Relaxed crystal structures

Ba2C6(CN2) (P-3m1), relaxed in r2SCAN:
{"group": "P-3m1", "cell": {"a": 4.334, "c": 10.138}, "sites": [["Ba", "2d", "1/3", "2/3", 0.253], ["C", "6g", 0.3332, 0, 0], ["C", "1b", 0, 0, 0.5], ["N", "2c", 0, 0, 0.3784]]}

Li7CN2 (P4/mmm), relaxed in r2SCAN:
{"group": "P4/mmm", "cell": {"a": 3.665, "c": 12.54}, "sites": [["C", "1a", 0, 0, 0], ["N", "2g", 0, 0, 0.0981], ["Li", "4i", 0, 0.5, 0.1736], ["Li", "2g", 0, 0, 0.3746], ["Li", "1d", 0.5, 0.5, 0.5]]}

Li7CN2 (P4/mmm), relaxed in r2SCAN:
{"group": "P4/mmm", "cell": {"a": 3.164, "c": 14.387}, "sites": [["C", "1a", 0, 0, 0], ["N", "2g", 0, 0, 0.0861], ["Li", "2h", 0.5, 0.5, 0.1082], ["Li", "2g", 0, 0, 0.2229], ["Li", "2h", 0.5, 0.5, 0.362], ["Li", "1b", 0, 0, 0.5]]}

Na7CN2 (P4/mmm), relaxed in r2SCAN:
{"group": "P4/mmm", "cell": {"a": 3.599, "c": 18.626}, "sites": [["C", "1a", 0, 0, 0], ["N", "2g", 0, 0, 0.0666], ["Na", "2h", 0.5, 0.5, 0.0865], ["Na", "2g", 0, 0, 0.2051], ["Na", "2h", 0.5, 0.5, 0.3481], ["Na", "1b", 0, 0, 0.5]]}

Na7CN2 (C2/m), relaxed in r2SCAN:
{"group": "C2/m", "cell": {"a": 5.181, "b": 5.053, "c": 37.494, "beta": 94.9}, "sites": [["C", "4i", 0.3857, 0, 0.067], ["N", "4i", 0.2583, 0, 0.0376], ["N", "4i", 0.5114, 0, 0.0965], ["Na", "4i", 0.7746, 0, 0.0264], ["Na", "4i", 0.9925, 0, 0.106], ["Na", "4i", 0.5411, 0, 0.1663], ["Na", "4i", 0.0858, 0, 0.2372], ["Na", "4i", 0.6327, 0, 0.3123], ["Na", "4i", 0.1797, 0, 0.3875], ["Na", "4i", 0.7266, 0, 0.4626]]}

K7CN2 (P-3m1), relaxed in r2SCAN:
{"group": "P-3m1", "cell": {"a": 4.832, "c": 48.223}, "sites": [["C", "2d", "1/3", "2/3", 0.0579], ["N", "2d", "1/3", "2/3", 0.0322], ["N", "2d", "1/3", "2/3", 0.0835], ["K", "2d", "2/3", "1/3", 0.0244], ["K", "2c", 0, 0, 0.0859], ["K", "2d", "1/3", "2/3", 0.1425], ["K", "2d", "2/3", "1/3", 0.2197], ["K", "2c", 0, 0, 0.2995], ["K", "2d", "1/3", "2/3", 0.3797], ["K", "2d", "2/3", "1/3", 0.4598]]}

K7CN2 (C2/m), relaxed in r2SCAN:
{"group": "C2/m", "cell": {"a": 8.303, "b": 4.977, "c": 47.555, "beta": 93.61}, "sites": [["K", "4i", 0.0419, 0, 0.2015], ["K", "4i", 0.0543, 0, 0.4151], ["K", "4i", 0.2823, 0, 0.7185], ["K", "4i", 0.3091, 0, 0.9597], ["K", "4i", 0.3305, 0, 0.5249], ["K", "4i", 0.3663, 0, 0.1207], ["K", "4i", 0.3914, 0, 0.3586], ["C", "4i", 0.364, 0, 0.4432], ["N", "4i", 0.3127, 0, 0.4671], ["N", "4i", 0.4138, 0, 0.4193]]}

K7CN2 (C2/m), relaxed in PBEsol:
{"group": "C2/m", "cell": {"a": 8.132, "b": 4.889, "c": 47.012, "beta": 93.33}, "sites": [["K", "4i", 0.0382, 0, 0.1992], ["K", "4i", 0.0491, 0, 0.413], ["K", "4i", 0.2877, 0, 0.7211], ["K", "4i", 0.3102, 0, 0.96], ["K", "4i", 0.3318, 0, 0.5248], ["K", "4i", 0.364, 0, 0.1194], ["K", "4i", 0.3853, 0, 0.356], ["C", "4i", 0.3606, 0, 0.442], ["N", "4i", 0.3139, 0, 0.4667], ["N", "4i", 0.4055, 0, 0.4172]]}

Na7CN2 (P-3m1), relaxed in r2SCAN:
{"group": "P-3m1", "cell": {"a": 4.025, "c": 39.655}, "sites": [["C", "2d", "1/3", "2/3", 0.0673], ["N", "2d", "1/3", "2/3", 0.0362], ["N", "2d", "1/3", "2/3", 0.0985], ["Na", "2d", "2/3", "1/3", 0.0246], ["Na", "2c", 0, 0, 0.1076], ["Na", "2d", "1/3", "2/3", 0.1659], ["Na", "2d", "2/3", "1/3", 0.2367], ["Na", "2c", 0, 0, 0.3118], ["Na", "2d", "1/3", "2/3", 0.3874], ["Na", "2d", "2/3", "1/3", 0.4625]]}

Na7CN2 (R-3m), relaxed in r2SCAN:
{"group": "R-3m", "cell": {"a": 4.012, "c": 240.755}, "sites": [["Na", "6c", 0, 0, 0.0181], ["Na", "6c", 0, 0, 0.0496], ["Na", "6c", 0, 0, 0.0861], ["Na", "6c", 0, 0, 0.1233], ["Na", "6c", 0, 0, 0.1605], ["Na", "6c", 0, 0, 0.1976], ["Na", "6c", 0, 0, 0.2348], ["Na", "6c", 0, 0, 0.2721], ["Na", "6c", 0, 0, 0.3071], ["Na", "6c", 0, 0, 0.3374], ["Na", "6c", 0, 0, 0.3732], ["Na", "6c", 0, 0, 0.407], ["Na", "6c", 0, 0, 0.4442], ["Na", "6c", 0, 0, 0.4814], ["C", "6c", 0, 0, 0.0333], ["C", "6c", 0, 0, 0.3223], ["N", "6c", 0, 0, 0.0281], ["N", "6c", 0, 0, 0.0384], ["N", "6c", 0, 0, 0.3171], ["N", "6c", 0, 0, 0.3274]]}

Na2CN2 (R-3m), relaxed in r2SCAN:
{"group": "R-3m", "cell": {"a": 4.119, "c": 15.854}, "sites": [["Na", "6c", 0, 0, 0.2287], ["C", "3a", 0, 0, 0], ["N", "6c", 0, 0, 0.0779]]}

Na7CN2 (C2/m), relaxed in r2SCAN:
{"group": "C2/m", "cell": {"a": 5.16, "b": 5.039, "c": 75.522, "beta": 91.08}, "sites": [["C", "4i", 0.3478, 0, 0.0333], ["C", "4i", 0.0475, 0, 0.0999], ["N", "4i", 0.2418, 0, 0.0185], ["N", "4i", 0.454, 0, 0.0481], ["N", "4i", 0.9368, 0, 0.0852], ["N", "4i", 0.1563, 0, 0.1146], ["Na", "4i", 0.7615, 0, 0.0132], ["Na", "4i", 0.9343, 0, 0.0535], ["Na", "4i", 0.4572, 0, 0.0797], ["Na", "4i", 0.6343, 0, 0.1193], ["Na", "4i", 0.153, 0, 0.1492], ["Na", "4i", 0.6628, 0, 0.1843], ["Na", "4i", 0.1728, 0, 0.2215], ["Na", "4i", 0.6829, 0, 0.2586], ["Na", "4i", 0.1931, 0, 0.2959], ["Na", "4i", 0.7034, 0, 0.3329], ["Na", "4i", 0.2136, 0, 0.37], ["Na", "4i", 0.724, 0, 0.4072], ["Na", "4i", 0.2344, 0, 0.4443], ["Na", "4i", 0.7448, 0, 0.4814]]}

Na7CN2 (C2/m), relaxed in r2SCAN:
{"group": "C2/m", "cell": {"a": 5.14, "b": 5.031, "c": 114.257, "beta": 92.43}, "sites": [["C", "4i", 0.3575, 0, 0.0221], ["C", "4i", 0.0725, 0, 0.0663], ["C", "4i", 0.7918, 0, 0.1105], ["N", "4i", 0.2487, 0, 0.0123], ["N", "4i", 0.4663, 0, 0.0319], ["N", "4i", 0.9638, 0, 0.0564], ["N", "4i", 0.1812, 0, 0.0761], ["N", "4i", 0.6781, 0, 0.1007], ["N", "4i", 0.9036, 0, 0.1202], ["Na", "4i", 0.7654, 0, 0.0087], ["Na", "4i", 0.9496, 0, 0.0355], ["Na", "4i", 0.4805, 0, 0.0529], ["Na", "4i", 0.6646, 0, 0.0797], ["Na", "4i", 0.1955, 0, 0.0971], ["Na", "4i", 0.3843, 0, 0.1233], ["Na", "4i", 0.913, 0, 0.1432], ["Na", "4i", 0.4353, 0, 0.1666], ["Na", "4i", 0.9587, 0, 0.1913], ["Na", "4i", 0.4821, 0, 0.216], ["Na", "4i", 0.0055, 0, 0.2408], ["Na", "4i", 0.5288, 0, 0.2654], ["Na", "4i", 0.0521, 0, 0.2901], ["Na", "4i", 0.5754, 0, 0.3148], ["Na", "4i", 0.0988, 0, 0.3395], ["Na", "4i", 0.622, 0, 0.3642], ["Na", "4i", 0.1452, 0, 0.3889], ["Na", "4i", 0.6684, 0, 0.4136], ["Na", "4i", 0.1917, 0, 0.4383], ["Na", "4i", 0.715, 0, 0.463], ["Na", "4i", 0.2383, 0, 0.4877]]}
